Relaxed surfaces of Lu2Ti2O7 (Fd-3m)

Miller indices refer to the conventional cell with roughly a = 10.0 Å. A slab's termination, or an adsorbate's site, needn't be the most stable one. Unless it was free, the lattice is the bulk crystal's, which may come from another functional.

A (110) slab (12 Lu, 42 O and 12 Ti atoms), relaxed in r2SCAN with the first 26 atoms held:
66
Lattice="7.0705 0 0 0 9.9993 0 0 0 25.8458" pbc="T T F"
Lu 1.768 2.5 11.155
Ti 5.303 2.5 11.155
Ti 1.768 7.499 11.155
Lu 5.303 7.499 11.155
O 3.839 1.25 11.459
O 6.767 1.25 11.459
O 0.303 8.749 11.459
O 3.232 8.749 11.459
Ti 0 0 12.923
Ti 3.535 0 12.923
O 1.768 0.821 12.923
O 5.303 3.321 12.923
O 1.768 3.75 12.923
Lu 0 5 12.923
Lu 3.535 5 12.923
O 5.303 6.25 12.923
O 1.768 6.678 12.923
O 5.303 9.178 12.923
O 3.839 1.25 14.387
O 6.767 1.25 14.387
O 0.303 8.749 14.387
O 3.232 8.749 14.387
Lu 1.768 2.5 14.691
Ti 5.303 2.5 14.691
Ti 1.768 7.499 14.691
Lu 5.303 7.499 14.691
O 3.745 1.247 7.417
O 6.861 1.247 7.417
Ti 5.303 2.2 7.705
Lu 1.768 2.656 7.764
O 3.859 3.771 7.936
O 6.747 3.771 7.936
O 1.768 4.381 9.247
O 1.768 1.403 9.394
O 5.303 1.748 9.449
Ti 3.643 4.862 9.42
Ti 6.963 4.862 9.42
O 5.303 5.732 9.353
O 1.768 8.545 9.365
Lu 0.045 9.925 9.445
Lu 3.49 9.925 9.445
O 5.303 8.849 9.484
O 0.3 6.248 10.807
O 3.236 6.248 10.807
O 3.789 3.727 10.868
O 6.817 3.727 10.868
O 3.789 3.727 14.978
O 6.817 3.727 14.978
O 0.3 6.248 15.039
O 3.236 6.248 15.039
O 5.303 1.748 16.397
Ti 3.643 4.862 16.426
Ti 6.963 4.862 16.426
O 5.303 8.849 16.362
Lu 0.045 9.925 16.4
Lu 3.49 9.925 16.4
O 1.768 1.403 16.452
O 5.303 5.732 16.493
O 1.768 8.545 16.481
O 1.768 4.381 16.599
O 3.859 3.771 17.91
O 6.747 3.771 17.91
Ti 5.303 2.2 18.141
Lu 1.768 2.656 18.082
O 3.745 1.247 18.428
O 6.861 1.247 18.428

A (331) slab (20 Lu, 70 O and 20 Ti atoms), relaxed in r2SCAN with the first 42 atoms held:
110
Lattice="7.0705 0 0 3.5353 15.4099 0 0 0 26.53" pbc="T T F"
O 5.303 5.665 11.258
Ti 3.535 4.866 11.446
Ti 7.071 4.866 11.446
Ti 5.303 12.571 11.446
Lu 8.838 12.571 11.446
O 1.768 4.067 11.634
O 3.839 11.424 12.028
O 6.767 11.424 12.028
O 5.303 1.634 12.208
O 1.768 1.217 12.306
Lu 0 0 12.593
Lu 3.535 0 12.593
O 3.232 6.419 12.585
O 7.374 6.419 12.585
Ti 1.768 7.705 12.593
Lu 5.303 7.705 12.593
O 3.232 8.991 12.602
O 7.374 8.991 12.602
O 8.838 14.193 12.88
O 5.303 13.776 12.978
O 3.839 3.986 13.158
O 6.767 3.986 13.158
O 8.838 11.343 13.552
Lu 1.768 2.839 13.74
Ti 5.303 2.839 13.74
Ti 3.535 10.544 13.74
Ti 7.071 10.544 13.74
O 5.303 9.745 13.928
O 3.839 1.692 14.322
O 6.767 1.692 14.322
O 1.768 7.311 14.502
O 5.303 6.894 14.6
Lu 3.535 5.677 14.887
Lu 7.071 5.677 14.887
O 3.839 12.096 14.879
O 6.767 12.096 14.879
Ti 5.303 13.382 14.887
Lu 8.838 13.382 14.887
O 3.839 14.668 14.896
O 6.767 14.668 14.896
O 1.768 4.461 15.174
O 5.303 4.043 15.272
O 1.768 5.574 7.62
O 5.303 5.269 7.833
O 3.823 13.257 7.929
O 6.783 13.257 7.929
O 3.751 10.731 7.968
O 6.855 10.731 7.968
Ti 5.303 11.72 8.077
Lu 8.838 12.024 8.078
O 5.303 2.526 8.277
O 1.768 2.897 8.323
Lu 3.492 4.199 8.283
Lu 7.113 4.199 8.283
O 3.369 7.942 8.585
O 7.236 7.942 8.585
Ti 1.768 6.934 8.851
O 5.303 15.294 9.046
Lu 5.303 6.849 9.184
Ti 3.622 14.502 9.272
Ti 6.984 14.502 9.272
O 8.838 13.813 9.382
O 3.158 5.736 9.828
O 7.448 5.736 9.828
O 8.838 11.029 9.94
O 5.303 11.539 9.889
Ti 5.303 2.068 9.99
Lu 3.462 9.564 9.97
Lu 7.144 9.564 9.97
Lu 1.768 1.932 10.135
O 3.859 0.736 10.171
O 6.747 0.736 10.171
O 3.86 3.31 10.339
O 6.746 3.31 10.339
O 5.303 8.604 10.621
O 8.838 8.178 10.662
O 3.813 13.739 10.95
O 6.793 13.739 10.95
O 3.223 9.639 15.494
O 7.383 9.639 15.494
O 1.768 1.631 15.896
Lu 5.303 8.707 15.878
Ti 3.513 0.712 16.067
Ti 7.093 0.712 16.067
Ti 8.838 8.725 16.161
O 5.303 -0.001 16.281
O 3.444 7.414 16.755
O 7.161 7.414 16.755
O 5.303 12.874 16.785
O 8.838 12.622 16.858
Lu 1.768 3.392 17.043
Ti 5.303 3.536 17.011
O 3.892 2.422 17.159
O 6.714 2.422 17.159
Lu 3.556 11.352 17.171
Lu 7.05 11.352 17.171
O 3.651 4.861 17.431
O 6.955 4.861 17.431
O 5.303 10.153 17.42
O 8.838 9.884 17.606
O 3.933 15.249 17.693
O 6.673 15.249 17.693
Lu 8.838 14.207 18.162
Ti 3.54 6.465 18.254
Ti 7.066 6.465 18.254
Ti 5.303 13.85 18.293
O 3.707 12.97 18.826
O 6.899 12.97 18.826
O 1.768 6.465 18.925
O 5.303 6.67 18.902

A (100) slab (12 Lu, 42 O and 12 Ti atoms), relaxed in r2SCAN:
66
Lattice="7.0705 0 0 0 7.0705 0 0 0 30.2389" pbc="T T F"
O 0.214 4.764 7.231
O 3.321 4.764 7.231
Lu 5.303 5.167 7.699
Ti 1.768 5.061 8.033
O 0.1 1.895 8.874
O 3.435 1.895 8.874
O 1.768 6.596 8.947
O 5.303 6.666 9.047
O 5.303 3.83 9.341
O 1.768 3.957 9.621
Ti 3.571 3.256 9.895
Ti 7.035 3.256 9.895
Lu 3.55 0.186 10.141
Lu 7.055 0.186 10.141
O 3.732 5.066 11.3
O 6.873 5.066 11.3
O 3.639 2.218 11.43
O 6.967 2.218 11.43
O 1.768 0.131 11.495
O 5.303 0.135 11.826
Ti 5.303 5.32 12.312
Lu 1.768 5.444 12.611
Ti 5.303 1.847 12.76
Lu 1.768 1.706 12.861
O 5.303 3.648 13.384
O 3.853 5.667 13.848
O 6.753 5.667 13.848
O 3.87 1.53 13.908
O 6.735 1.53 13.908
O 1.768 3.635 13.857
O 1.768 0.028 14.31
Lu 0 3.719 15.119
Lu 3.535 3.719 15.119
Ti 0 6.979 15.119
Ti 3.535 6.979 15.119
O 5.303 0.028 15.929
O 0.335 1.53 16.331
O 3.2 1.53 16.331
O 5.303 3.635 16.382
O 0.318 5.667 16.391
O 3.218 5.667 16.391
O 1.768 3.648 16.855
Lu 5.303 1.706 17.378
Ti 1.768 1.847 17.479
Lu 5.303 5.444 17.628
Ti 1.768 5.32 17.927
O 1.768 0.135 18.413
O 5.303 0.131 18.744
O 0.103 2.218 18.809
O 3.432 2.218 18.809
O 0.197 5.066 18.938
O 3.338 5.066 18.938
Lu 0.015 0.186 20.098
Lu 3.52 0.186 20.098
Ti 0.035 3.256 20.344
Ti 3.5 3.256 20.344
O 5.303 3.957 20.618
O 1.768 3.83 20.897
O 1.768 6.666 21.192
O 5.303 6.596 21.292
O 3.635 1.895 21.365
O 6.971 1.895 21.365
Ti 5.303 5.061 22.206
Lu 1.768 5.167 22.539
O 3.75 4.764 23.008
O 6.856 4.764 23.008
